Relaxed structures from a DFT study of interstitial H in amorphous Ga-Zn oxide (Ga:Zn = 1:1)

They can include metastable forms and reference structures, such as a clean host or a free molecule. Learned potentials proposed many of the starting structures, and made any amorphous part.

A periodic cell (Ga36HO90Zn36, charge +1), relaxed in HSE06:
163
Lattice="12.65 0 0 0 12.65 0 0 0 12.65" pbc="T T T"
O 7.893 7.128 0.049
O 5.419 3.423 0.118
O 7.222 10 0.121
O 10.154 9.217 0.307
Zn 10.682 0.12 0.405
O 5.626 0.483 0.456
Ga 6.558 8.319 0.542
O 11.166 6.488 0.669
Ga 3.95 12.312 0.706
Ga 9.297 3.15 0.758
Ga 3.963 4.234 0.897
O 4.282 10.507 0.932
Zn 7.05 11.845 0.866
Zn 9.562 7.488 0.986
O 10.677 1.934 1.101
Ga 6.193 2.117 1.129
O 2.619 2.958 1.13
Zn 2.552 9.46 1.133
O 0.903 10.574 1.219
O 1.179 5.897 1.308
Zn 11.659 9.827 1.262
O 7.932 2.242 1.646
O 9.638 4.52 1.947
Ga 12.094 5.557 1.932
O 11.292 11.733 1.992
O 4.042 5.624 2.062
O 3.366 0.287 2.349
O 0.591 1.083 2.389
O 6.217 8.317 2.359
Ga 0.452 11.882 2.431
Ga 2.345 1.777 2.512
Ga 11.73 2.204 2.521
Ga 2.425 6.401 2.522
O 2.478 8.233 2.629
O 12.436 3.877 2.721
O 5.424 2.399 2.815
O 6.386 11.818 2.787
O 9.103 7.278 2.942
Ga 8.56 5.462 3.038
Zn 5.493 6.612 2.951
O 11.775 8.938 2.966
Zn 5.201 10.132 2.994
O 6.757 5.133 3.209
Zn 5.081 0.508 3.326
Zn 8.575 1.891 3.503
Zn 10.29 11.546 3.564
O 11.706 6.223 3.677
Zn 0.913 9.108 3.655
O 8.819 0.087 3.789
Ga 10.707 7.784 3.839
Zn 7.705 8.576 3.861
O 0.903 11.048 3.995
O 10.693 2.276 4.12
Ga 6.092 3.6 4.068
O 2.278 2.47 4.184
Zn 1.109 3.941 4.235
O 2.078 5.638 4.162
O 9.072 10.123 4.163
O 3.721 10.308 4.253
Ga 7.587 11.444 4.275
Zn 11.056 4.357 4.548
Zn 3.366 8.506 4.64
O 6.466 9.934 4.6
O 9.168 4.852 4.744
O 4.65 6.997 4.741
O 7.605 2.932 4.924
H 8.57 4.013 4.85
O 4.41 0.736 5.148
O 4.644 3.783 5.185
Zn 0.549 6.47 5.258
O 1.528 8.211 5.294
O 11.293 12.118 5.259
Zn 3.606 5.434 5.386
O 7.558 7.438 5.398
Ga 3.561 2.324 5.496
Zn 3.331 11.667 5.509
O 10.636 8.252 5.617
Ga 10.883 1.222 5.663
O 12.609 4.549 5.66
Ga 0.348 11.547 5.66
Zn 9.872 9.99 5.93
Ga 5.931 7.063 6.119
O 7.304 12.062 6.056
O 1.718 0.021 6.186
Zn 8.373 5.96 6.313
Zn 6.104 10.008 6.458
Zn 5.666 0.302 6.563
O 9.409 1.355 6.808
O 12.109 1.926 6.825
Zn 7.761 2.696 6.94
O 6.565 5.535 6.971
O 4.673 11.275 7.029
O 2.67 2.515 7.128
O 0.425 10.437 7.122
O 3.201 5.614 7.242
O 12.622 6.848 7.222
Zn 1.043 8.549 7.158
Ga 1.131 1.388 7.312
O 9.913 5.875 7.35
Ga 10.879 7.398 7.264
O 5.128 8.222 7.299
Ga 8.568 12.393 7.357
O 9.554 10.883 7.526
O 6.186 1.807 7.578
Zn 0 4.804 7.558
O 7.122 9.745 8.073
Zn 3.502 7.28 8.227
Ga 3.053 4.065 8.251
Zn 10.412 2.257 8.394
O 10.358 8.562 8.546
O 8.651 3.401 8.649
O 2.162 8.56 8.694
Ga 1.087 11.227 8.658
Zn 5.987 5.32 8.758
Ga 8.786 9.533 8.797
Ga 4.474 11.095 8.837
O 0.657 0.422 8.872
O 11.44 3.893 8.911
O 1.358 4.187 8.868
O 7.933 0.121 9.05
Zn 9.848 5.017 9.048
Ga 6.064 8.498 9.056
O 4.579 4.094 9.241
O 2.765 11.573 9.227
Ga 6.389 1.094 9.259
O 5.015 6.915 9.562
O 5.103 12.587 9.731
O 10.571 0.955 9.776
O 7.718 8.104 9.864
O 4.97 9.721 9.914
Zn 11.311 9.394 10.059
O 0.38 10.3 10.061
Ga 0.136 3.767 10.17
Zn 3.303 0.456 10.299
O 7.198 5.211 10.332
Ga 12.235 0.746 10.411
Ga 7.926 3.504 10.395
Ga 1.468 8.579 10.446
O 9.504 10.373 10.359
Zn 9.229 12.449 10.442
O 6.439 2.419 10.523
O 9.911 6.187 10.611
O 3.295 2.283 10.761
Ga 4.768 3.313 10.918
Ga 8.152 6.675 10.914
O 12.361 7.963 10.906
O 2.438 7.054 10.964
O 0.376 2.249 11.123
Ga 4.206 6.679 11.203
O 0.018 5.061 11.423
Ga 11.5 6.473 11.498
O 9.16 3.314 11.652
Zn 4.296 9.665 11.698
O 2.333 9.604 11.799
O 12.124 12.273 11.832
O 3.675 4.984 11.853
Zn 1.124 11.211 11.903
Zn 1.688 5.72 12.079
Ga 8.927 10.241 12.123
O 2.575 0.028 12.181
Zn 1.992 2.016 12.154
O 5.003 7.894 12.323
O 8.893 12.103 12.438

A periodic cell (Ga36HO90Zn36, charge +1), relaxed in r2SCAN:
163
Lattice="12.65 0 0 0 12.65 0 0 0 12.65" pbc="T T T"
O 5.426 3.468 0.142
O 7.874 7.176 0.108
O 7.174 10.027 0.135
O 10.139 9.236 0.322
Zn 10.591 0.111 0.512
O 5.619 0.519 0.492
Ga 6.52 8.345 0.594
O 11.202 6.591 0.691
Ga 3.944 12.328 0.738
Ga 9.276 3.163 0.829
O 4.276 10.519 0.926
Zn 7.028 11.865 0.912
Ga 3.968 4.227 0.972
Zn 9.55 7.501 1.043
O 10.674 1.945 1.111
Ga 6.206 2.161 1.162
O 2.6 2.961 1.173
Zn 2.564 9.455 1.165
O 0.903 10.56 1.234
O 1.147 5.867 1.304
Zn 11.644 9.828 1.289
O 7.904 2.353 1.802
O 9.714 4.624 1.873
Ga 12.027 5.538 1.951
O 11.296 11.734 2.035
O 4.034 5.643 2.105
O 3.347 0.265 2.389
O 0.59 1.083 2.416
O 6.185 8.347 2.41
Ga 0.465 11.88 2.449
Ga 2.387 6.389 2.522
Ga 2.346 1.775 2.563
Ga 11.711 2.194 2.557
O 12.427 3.867 2.74
O 2.47 8.225 2.65
O 5.278 2.471 2.772
O 6.361 11.813 2.812
Zn 5.5 6.619 2.984
O 9.088 7.311 2.983
O 11.75 9 3.02
Zn 5.229 10.112 3.039
Ga 8.612 5.417 3.1
O 6.771 5.154 3.177
Zn 5.103 0.55 3.311
Zn 10.299 11.563 3.609
O 8.807 0.109 3.704
O 11.756 6.277 3.683
Zn 0.903 9.078 3.671
Zn 8.557 1.962 3.786
Ga 10.7 7.796 3.873
Zn 7.732 8.554 3.949
Ga 6.075 3.633 4.013
O 0.955 11.029 3.997
O 10.696 2.243 4.159
Zn 1.088 3.922 4.24
O 2.049 5.627 4.17
O 9.091 10.144 4.222
O 2.267 2.447 4.252
O 3.743 10.283 4.265
Ga 7.611 11.465 4.285
Zn 11.007 4.349 4.644
O 6.503 9.935 4.642
O 9.23 4.877 4.718
Zn 3.383 8.486 4.655
O 4.675 6.987 4.791
O 7.318 2.771 5.03
O 4.444 0.763 5.135
O 4.639 3.889 5.176
Zn 0.509 6.462 5.248
O 1.544 8.184 5.31
O 11.326 12.088 5.306
Zn 3.537 5.484 5.417
Ga 3.654 2.384 5.478
O 7.572 7.41 5.501
Zn 3.418 11.663 5.5
Ga 10.966 1.225 5.707
O 12.599 4.544 5.668
O 10.659 8.288 5.659
Ga 0.391 11.499 5.661
Zn 9.941 10.053 5.974
O 7.346 12.103 6.065
Zn 8.466 5.844 6.184
Ga 5.955 6.968 6.178
O 1.803 12.576 6.218
Zn 5.752 0.401 6.521
Zn 6.148 10.023 6.489
O 12.3 1.919 6.737
O 9.546 1.351 6.867
Zn 7.238 3.278 6.953
O 6.616 5.361 7.025
O 4.731 11.325 7.031
O 2.785 2.539 7.142
O 0.391 10.373 7.122
Ga 1.305 1.418 7.162
Zn 1.022 8.474 7.16
O 3.176 5.693 7.288
O 12.599 6.82 7.256
Ga 10.856 7.415 7.301
O 5.177 8.175 7.337
O 9.905 5.881 7.397
Ga 8.603 12.475 7.363
O 6.026 1.918 7.617
Zn 12.534 4.747 7.553
O 9.556 10.928 7.574
O 7.086 9.839 8.152
H 12.183 0.361 8.316
Ga 3.02 4.13 8.28
Zn 3.486 7.372 8.267
Zn 10.086 2.313 8.512
O 10.342 8.584 8.593
O 8.478 3.512 8.707
O 2.138 8.714 8.712
Ga 1.165 11.032 8.654
O 0.401 0.31 8.764
O 1.287 4.115 8.82
Zn 5.972 5.392 8.844
Ga 8.777 9.583 8.812
Ga 4.464 11.178 8.83
O 11.332 3.836 8.931
O 7.923 0.242 9.045
Zn 9.781 5.055 9.091
Ga 6.045 8.549 9.098
O 2.732 11.772 9.137
Ga 6.346 1.171 9.256
O 4.532 4.181 9.292
O 4.986 6.965 9.607
O 10.542 0.916 9.767
O 5.125 12.601 9.806
O 7.697 8.139 9.898
O 4.862 9.75 9.893
Zn 11.28 9.426 10.113
O 0.368 10.332 10.13
Ga 0.075 3.743 10.151
Zn 3.357 0.503 10.385
O 9.48 10.418 10.39
Ga 7.84 3.565 10.499
O 7.099 5.268 10.473
Ga 1.443 8.564 10.492
Zn 9.133 12.482 10.488
Ga 12.126 0.742 10.579
O 6.365 2.458 10.561
O 9.862 6.177 10.674
O 3.251 2.334 10.798
O 2.395 7.004 10.9
O 12.333 7.962 10.887
Ga 4.722 3.378 10.967
Ga 8.116 6.725 10.978
O 0.391 2.217 11.101
Ga 4.173 6.688 11.247
O 12.627 5.04 11.411
Ga 11.477 6.48 11.522
O 9.096 3.203 11.698
Zn 4.298 9.707 11.713
O 2.326 9.585 11.822
O 3.638 4.998 11.918
Zn 1.113 11.205 11.948
O 12.072 12.244 11.95
Zn 1.658 5.687 12.089
O 2.556 0.036 12.201
Zn 1.974 2.039 12.21
Ga 8.892 10.25 12.154
O 4.963 7.921 12.355
O 8.839 12.127 12.473

A periodic cell (Ga36HO90Zn36, charge +1), relaxed in HSE06:
163
Lattice="12.65 0 0 0 12.65 0 0 0 12.65" pbc="T T T"
O 5.412 3.458 0.138
O 7.875 7.184 0.1
O 7.185 10.023 0.144
O 10.139 9.236 0.328
Zn 10.595 0.111 0.517
O 5.622 0.518 0.501
Ga 6.524 8.347 0.595
O 11.199 6.566 0.683
Ga 3.946 12.331 0.736
Ga 9.269 3.163 0.835
O 4.268 10.527 0.913
Zn 7.026 11.858 0.915
Ga 3.962 4.228 0.964
Zn 9.554 7.495 1.038
O 10.666 1.946 1.121
Ga 6.202 2.164 1.159
O 2.599 2.961 1.169
Zn 2.561 9.47 1.167
O 0.897 10.57 1.239
O 1.153 5.868 1.307
Zn 11.633 9.831 1.312
O 7.896 2.35 1.796
O 9.69 4.621 1.878
Ga 12.043 5.546 1.948
O 11.293 11.734 2.046
O 4.028 5.641 2.096
O 3.347 0.277 2.377
O 0.586 1.084 2.418
O 6.188 8.341 2.408
Ga 2.389 6.392 2.523
Ga 0.457 11.882 2.454
Ga 2.34 1.776 2.555
Ga 11.71 2.196 2.557
O 2.463 8.223 2.646
O 12.418 3.87 2.733
O 5.287 2.47 2.77
O 6.36 11.81 2.821
Zn 5.496 6.614 2.985
O 9.094 7.309 2.981
O 11.752 8.986 3.028
Ga 8.606 5.422 3.104
Zn 5.241 10.11 3.058
O 6.77 5.153 3.179
Zn 5.097 0.553 3.304
Zn 10.296 11.585 3.628
O 8.796 0.112 3.704
O 11.762 6.278 3.675
Zn 0.905 9.085 3.673
Zn 8.554 1.961 3.781
Ga 10.7 7.786 3.873
Ga 6.075 3.632 4.007
Zn 7.736 8.558 3.95
O 0.948 11.034 3.999
O 10.708 2.24 4.162
O 2.27 2.455 4.238
Zn 1.086 3.93 4.23
O 2.053 5.63 4.167
O 9.09 10.153 4.226
O 3.749 10.272 4.278
Ga 7.611 11.468 4.291
Zn 11.008 4.349 4.615
O 9.237 4.896 4.716
Zn 3.372 8.477 4.657
O 6.514 9.94 4.653
O 4.675 6.982 4.797
O 7.322 2.788 5.024
O 4.446 0.765 5.133
O 4.638 3.877 5.167
Zn 0.507 6.458 5.25
O 1.537 8.183 5.312
O 11.342 12.107 5.304
Zn 3.542 5.476 5.413
Ga 3.648 2.379 5.465
O 7.558 7.405 5.492
Zn 3.428 11.661 5.506
Ga 10.978 1.234 5.716
O 12.594 4.54 5.659
O 10.641 8.269 5.657
Ga 0.396 11.509 5.662
Zn 9.919 10.028 5.979
O 7.351 12.114 6.065
Zn 8.466 5.854 6.18
Ga 5.953 6.961 6.18
O 1.806 12.579 6.216
Zn 5.752 0.399 6.52
Zn 6.147 10.021 6.498
O 12.314 1.911 6.746
O 9.564 1.338 6.875
Zn 7.207 3.284 6.95
O 6.611 5.361 7.029
O 4.737 11.325 7.037
O 2.789 2.539 7.13
O 0.407 10.386 7.122
Ga 1.316 1.416 7.161
O 12.587 6.82 7.248
Zn 1.012 8.478 7.161
O 3.183 5.684 7.285
Ga 10.848 7.409 7.301
O 5.185 8.161 7.345
O 9.88 5.898 7.415
Ga 8.608 12.474 7.363
Zn 12.535 4.739 7.544
O 6.03 1.908 7.625
O 9.542 10.921 7.57
O 7.092 9.823 8.152
H 12.198 0.39 8.32
Ga 3.022 4.126 8.272
Zn 3.492 7.362 8.275
Zn 10.075 2.31 8.525
O 10.343 8.593 8.579
O 8.476 3.507 8.725
O 2.128 8.686 8.714
Ga 1.157 11.046 8.659
O 0.408 0.322 8.77
O 1.292 4.111 8.809
Ga 8.775 9.577 8.817
Ga 4.463 11.178 8.83
O 11.336 3.837 8.926
Zn 5.968 5.394 8.854
O 7.926 0.24 9.043
Zn 9.78 5.047 9.094
Ga 6.046 8.549 9.101
O 2.733 11.767 9.129
Ga 6.355 1.168 9.261
O 4.527 4.179 9.292
O 4.987 6.967 9.618
O 10.547 0.915 9.776
O 5.129 12.601 9.796
O 7.695 8.132 9.895
O 4.867 9.754 9.889
Ga 0.079 3.752 10.138
Zn 11.284 9.417 10.101
O 0.368 10.331 10.123
Zn 3.366 0.499 10.383
O 9.475 10.404 10.396
Ga 7.834 3.565 10.507
O 7.107 5.269 10.473
Ga 1.441 8.563 10.492
Zn 9.142 12.463 10.479
Ga 12.127 0.758 10.584
O 6.36 2.461 10.557
O 9.863 6.181 10.673
O 3.254 2.331 10.79
O 2.404 7.018 10.923
O 12.334 7.96 10.889
Ga 4.717 3.375 10.962
Ga 8.118 6.725 10.977
O 0.389 2.232 11.094
Ga 4.176 6.692 11.254
O 12.638 5.053 11.388
Ga 11.477 6.477 11.516
O 9.08 3.213 11.712
Zn 4.287 9.697 11.708
O 2.317 9.587 11.82
O 3.645 5.001 11.916
O 12.082 12.261 11.949
Zn 1.113 11.208 11.952
Zn 1.659 5.692 12.087
O 2.567 0.04 12.195
Zn 1.979 2.038 12.198
Ga 8.896 10.247 12.161
O 4.973 7.923 12.354
O 8.849 12.117 12.47

A periodic cell (Ga36HO90Zn36, charge -1), relaxed in r2SCAN:
163
Lattice="12.65 0 0 0 12.65 0 0 0 12.65" pbc="T T T"
O 5.494 3.488 0.146
O 7.892 7.149 0.079
O 7.217 10.016 0.166
O 10.179 9.211 0.312
O 5.65 0.506 0.446
Zn 10.663 0.135 0.464
Ga 6.549 8.334 0.58
Ga 3.948 12.347 0.634
O 11.186 6.506 0.71
Ga 9.305 3.181 0.823
Ga 4.003 4.23 0.94
O 4.287 10.537 0.914
Zn 7.059 11.87 0.928
Zn 9.566 7.477 1.022
O 10.69 1.951 1.135
Ga 6.228 2.14 1.14
O 2.606 2.997 1.119
Zn 2.572 9.465 1.163
O 1.175 5.897 1.324
Zn 11.662 9.848 1.292
O 0.916 10.572 1.255
O 7.946 2.289 1.732
O 9.728 4.563 1.971
Ga 12.078 5.53 1.981
O 11.304 11.744 2.038
O 4.063 5.65 2.083
O 3.363 0.29 2.301
O 0.594 1.09 2.375
O 6.204 8.344 2.396
Ga 2.35 1.791 2.48
Ga 2.425 6.402 2.539
Ga 0.474 11.891 2.467
Ga 11.729 2.21 2.581
O 2.489 8.245 2.659
O 5.359 2.441 2.773
O 12.469 3.868 2.765
O 6.353 11.825 2.809
Zn 5.534 6.607 2.987
O 9.115 7.314 2.963
O 11.768 9.002 3.02
Zn 5.205 10.142 3.028
O 6.805 5.141 3.193
Ga 8.639 5.428 3.152
Zn 5.064 0.543 3.307
Zn 10.32 11.573 3.628
O 8.806 0.08 3.662
Zn 8.622 1.934 3.656
O 11.785 6.285 3.699
Zn 0.914 9.122 3.7
Ga 10.715 7.796 3.872
Zn 7.735 8.579 3.917
Ga 6.142 3.602 4.04
O 0.928 11.075 4.047
O 2.297 2.469 4.142
O 10.731 2.243 4.2
O 2.088 5.631 4.179
O 9.091 10.149 4.225
Zn 1.121 3.914 4.3
O 3.726 10.347 4.28
Ga 7.601 11.47 4.282
Zn 3.394 8.533 4.65
O 6.481 9.951 4.63
Zn 11.022 4.371 4.702
O 9.264 4.948 4.783
O 4.685 7.043 4.759
O 7.457 2.738 4.966
O 4.405 0.774 5.132
O 4.676 3.876 5.106
Zn 0.55 6.472 5.25
O 1.566 8.197 5.306
O 11.303 12.13 5.335
Ga 3.606 2.415 5.44
Zn 3.622 5.478 5.395
O 7.595 7.457 5.46
Zn 3.314 11.714 5.537
O 12.627 4.559 5.695
O 10.668 8.289 5.653
Ga 0.366 11.547 5.735
Ga 10.998 1.257 5.788
Zn 9.932 10.036 5.98
O 7.322 12.104 6.061
Zn 8.374 5.829 6.245
Ga 5.959 7.094 6.157
O 1.73 0.008 6.302
Zn 5.68 0.372 6.536
Zn 6.102 10.056 6.485
O 9.462 1.375 6.88
O 12.227 1.982 6.915
Zn 7.769 2.784 6.9
O 2.673 2.768 6.953
O 6.557 5.54 6.995
O 4.669 11.327 7.044
O 0.381 10.315 7.101
O 3.235 5.713 7.246
O 12.607 6.829 7.238
Zn 1.063 8.474 7.174
Ga 10.859 7.4 7.288
O 5.135 8.272 7.32
O 9.864 5.903 7.41
Ga 8.563 12.432 7.392
Ga 1.2 1.331 7.559
O 6.207 1.855 7.581
Zn 0.034 4.783 7.589
O 9.564 10.923 7.574
O 7.129 9.784 8.097
Ga 3.06 4.122 8.201
Zn 3.515 7.339 8.245
Zn 10.387 2.265 8.485
O 10.352 8.57 8.589
O 8.638 3.43 8.671
O 2.156 8.584 8.735
Ga 0.946 11.079 8.696
O 0.11 0.065 8.78
Zn 5.975 5.348 8.774
Ga 8.794 9.567 8.819
Ga 4.356 11.158 8.848
H 2.059 1.562 8.885
O 11.455 3.889 8.947
O 1.399 4.328 8.945
O 7.858 0.096 9.081
Zn 9.858 5.024 9.075
Ga 6.058 8.555 9.085
O 2.62 11.567 9.239
Ga 6.33 1.127 9.257
O 4.568 4.123 9.255
O 5.015 6.964 9.589
O 4.946 0.055 9.674
O 7.706 8.141 9.913
O 4.947 9.798 9.918
O 10.409 1.115 10.014
Zn 3.099 0.646 10.085
Ga 0.183 3.702 10.177
Zn 11.26 9.296 10.181
O 0.341 10.169 10.165
Ga 12.108 0.624 10.418
Ga 7.923 3.527 10.424
O 7.152 5.23 10.371
O 9.492 10.396 10.403
O 6.442 2.431 10.545
Ga 1.442 8.528 10.494
Zn 9.129 12.474 10.508
O 9.892 6.168 10.653
O 3.351 2.324 10.935
Ga 8.134 6.686 10.94
O 12.348 7.832 10.907
O 0.411 2.113 11.029
Ga 4.794 3.377 10.955
O 2.418 7.008 10.983
Ga 4.202 6.695 11.229
O 0.007 4.924 11.52
Ga 11.496 6.361 11.548
O 9.126 3.408 11.723
Zn 4.286 9.702 11.703
O 2.328 9.567 11.84
O 3.708 5.003 11.893
Zn 1.119 11.198 11.918
O 12.054 12.191 11.883
O 2.532 0.015 12.137
Zn 1.691 5.654 12.104
Zn 1.956 1.981 12.187
Ga 8.926 10.248 12.172
O 4.998 7.929 12.336
O 8.864 12.114 12.508

A periodic cell (Ga36HO90Zn36, charge -1), relaxed in HSE06:
163
Lattice="12.65 0 0 0 12.65 0 0 0 12.65" pbc="T T T"
O 5.478 3.48 0.143
O 7.893 7.158 0.072
O 7.223 10.011 0.172
O 10.177 9.211 0.327
Zn 10.668 0.136 0.467
O 5.652 0.506 0.456
Ga 6.551 8.335 0.581
Ga 3.951 12.351 0.634
O 11.184 6.482 0.701
Ga 9.3 3.181 0.825
Ga 3.995 4.233 0.932
O 4.279 10.546 0.9
Zn 7.056 11.863 0.93
Zn 9.57 7.469 1.019
O 10.687 1.955 1.141
Ga 6.225 2.144 1.136
O 2.605 2.996 1.119
Zn 2.569 9.481 1.167
O 1.184 5.891 1.323
Zn 11.651 9.855 1.318
O 0.911 10.582 1.264
O 7.942 2.283 1.719
O 9.7 4.56 1.973
Ga 12.096 5.542 1.977
O 4.058 5.65 2.073
O 11.304 11.751 2.052
O 3.365 0.302 2.292
O 0.594 1.093 2.381
O 6.207 8.34 2.395
Ga 2.348 1.794 2.478
Ga 2.427 6.404 2.538
Ga 0.469 11.895 2.473
Ga 11.729 2.21 2.58
O 2.477 8.242 2.654
O 5.376 2.44 2.774
O 12.449 3.875 2.768
O 6.352 11.82 2.816
Zn 5.529 6.603 2.989
O 9.12 7.315 2.961
O 11.762 9.002 3.036
Zn 5.217 10.139 3.05
O 6.805 5.143 3.199
Ga 8.633 5.434 3.157
Zn 5.064 0.546 3.3
Zn 8.619 1.931 3.646
Zn 10.319 11.593 3.647
O 8.795 0.079 3.655
O 11.795 6.295 3.684
Zn 0.911 9.131 3.703
Ga 10.713 7.789 3.874
Zn 7.737 8.586 3.918
Ga 6.147 3.602 4.038
O 2.305 2.478 4.133
O 0.922 11.084 4.05
O 10.738 2.236 4.199
O 2.092 5.633 4.175
O 9.091 10.159 4.231
Zn 1.122 3.92 4.293
O 3.728 10.331 4.288
Ga 7.603 11.472 4.287
O 6.491 9.959 4.641
Zn 11.025 4.364 4.654
Zn 3.378 8.519 4.652
O 9.278 4.976 4.78
O 4.683 7.04 4.763
O 7.471 2.756 4.959
O 4.412 0.774 5.13
O 4.679 3.868 5.096
Zn 0.546 6.469 5.25
O 1.554 8.197 5.308
O 11.316 12.148 5.339
Ga 3.611 2.411 5.429
Zn 3.627 5.47 5.393
O 7.579 7.462 5.455
Zn 3.331 11.708 5.542
O 12.617 4.563 5.678
O 10.648 8.27 5.654
Ga 0.37 11.557 5.739
Ga 11.015 1.269 5.799
Zn 9.911 10.013 5.987
O 7.338 12.119 6.059
Zn 8.374 5.848 6.239
Ga 5.955 7.089 6.16
O 1.743 12.645 6.307
Zn 5.686 0.366 6.532
Zn 6.103 10.047 6.495
O 9.481 1.372 6.895
O 12.272 1.98 6.883
O 2.698 2.759 6.949
Zn 7.767 2.763 6.897
O 6.556 5.548 6.998
O 4.681 11.327 7.049
O 0.385 10.327 7.104
O 3.243 5.707 7.246
O 12.591 6.826 7.232
Zn 1.042 8.478 7.176
Ga 10.849 7.392 7.29
O 5.143 8.267 7.325
O 9.84 5.917 7.431
Ga 8.571 12.43 7.395
Ga 1.219 1.328 7.552
O 6.213 1.842 7.586
Zn 0.021 4.764 7.572
O 9.553 10.915 7.575
O 7.133 9.777 8.104
Ga 3.06 4.117 8.193
Zn 3.518 7.334 8.25
Zn 10.339 2.264 8.529
O 10.349 8.574 8.58
O 8.624 3.427 8.689
O 2.141 8.56 8.733
Ga 0.948 11.088 8.697
O 0.124 0.074 8.789
Zn 5.968 5.349 8.776
Ga 8.791 9.56 8.828
Ga 4.361 11.158 8.847
H 2.058 1.587 8.884
O 11.448 3.875 8.939
O 1.394 4.314 8.92
O 7.866 0.102 9.081
Zn 9.855 5.017 9.079
Ga 6.057 8.556 9.088
O 2.627 11.567 9.222
Ga 6.337 1.124 9.261
O 4.559 4.125 9.256
O 5.014 6.968 9.595
O 4.957 0.048 9.67
O 7.703 8.134 9.908
O 4.946 9.798 9.913
O 10.413 1.095 10.03
Zn 3.115 0.635 10.091
Ga 0.183 3.703 10.158
Zn 11.266 9.293 10.164
O 0.343 10.169 10.156
Ga 12.118 0.632 10.42
Ga 7.907 3.532 10.437
O 7.154 5.234 10.372
O 9.485 10.38 10.412
O 6.431 2.435 10.54
Ga 1.439 8.53 10.493
Zn 9.128 12.453 10.51
O 9.89 6.167 10.657
O 3.348 2.324 10.93
Ga 8.134 6.688 10.94
O 12.348 7.834 10.911
O 0.406 2.127 11.024
Ga 4.784 3.377 10.95
O 2.426 7.022 10.997
Ga 4.204 6.7 11.232
O 0.016 4.938 11.486
Ga 11.497 6.361 11.54
O 9.107 3.403 11.729
Zn 4.275 9.695 11.699
O 2.319 9.566 11.839
O 3.712 5.009 11.891
Zn 1.122 11.2 11.925
O 12.068 12.205 11.885
O 2.542 0.019 12.135
Zn 1.69 5.661 12.096
Zn 1.957 1.981 12.179
Ga 8.929 10.241 12.182
O 5.006 7.93 12.333
O 8.872 12.102 12.511
